Relaxed point defects in La8PdGe5 (I-4)

Each is one defect in a periodic cell, named by the atoms that it adds and removes. Nearby atoms may have rearranged, and its site needn't be the most stable one. Unless it was free, the lattice is the bulk crystal's, which may come from another functional.

One interstitial N atom (Ge20La32NPd4), relaxed in r2SCAN with the lattice free:
57
Lattice="9.2327 9.2467 -0.0383 0.0616 -9.2695 -9.4835 -18.441 -18.4404 -18.9429" pbc="T T T"
Ge -12.623 -20.792 -27.226
La -8.439 -16.627 -25.421
Ge -11.433 -17.293 -24.903
La -13.217 -20.356 -24.188
La -16.341 -22.464 -23.056
N -4.5 -13.313 -22.942
Ge -7.938 -16.136 -22.475
La -10.88 -17.795 -21.956
Ge -13.8 -18.402 -21.248
La -4.008 -12.141 -20.795
Ge -11.43 -14.95 -20.23
Ge -6.934 -12.663 -20.083
La -8.519 -15.588 -19.484
La -9.825 -12.013 -19.514
La -11.957 -17.878 -18.373
La -6.273 -9.738 -18.403
Ge -3.404 -11.516 -17.781
Ge -14.872 -15.975 -17.5
La -12.009 -14.515 -17.338
La -6.263 -13.211 -17.19
Ge -9.178 -13.831 -16.54
La -9.832 -10.861 -15.973
La 0.733 -7.483 -15.927
Ge -6.859 -10.47 -15.413
Ge -2.202 -8.082 -15.402
Pd -14.196 -14.429 -15.193
La -3.889 -11.166 -14.776
La -5.152 -7.962 -14.725
La -7.545 -13.278 -13.677
La -2.167 -5.037 -13.737
Ge -10.349 -11.504 -13.03
Ge 1.295 -6.944 -12.988
La -1.598 -8.525 -12.47
La -7.509 -9.88 -12.429
Ge -4.543 -9.206 -11.783
La -5.152 -6.25 -11.312
La 5.319 -2.898 -11.288
Ge 2.302 -3.446 -10.776
Ge -2.217 -5.704 -10.714
La -0.622 -2.817 -10.05
La 0.689 -6.334 -10.027
Pd 0.111 -9.206 -9.472
Pd 0.042 0.041 -9.49
La -2.795 -8.645 -8.921
La 2.915 -0.534 -8.94
Ge -5.681 -6.899 -8.329
La 2.876 -3.796 -7.857
La -2.875 -5.234 -7.756
Ge 0.023 -4.564 -7.113
La -0.597 -1.643 -6.449
Ge 2.395 -1.092 -5.924
La 4.079 1.776 -5.314
Pd 4.646 4.608 -4.759
La 7.61 4.056 -4.243
Ge -1.12 -2.262 -3.514
La 1.716 -0.621 -2.975
La 3.985 2.958 -1.715
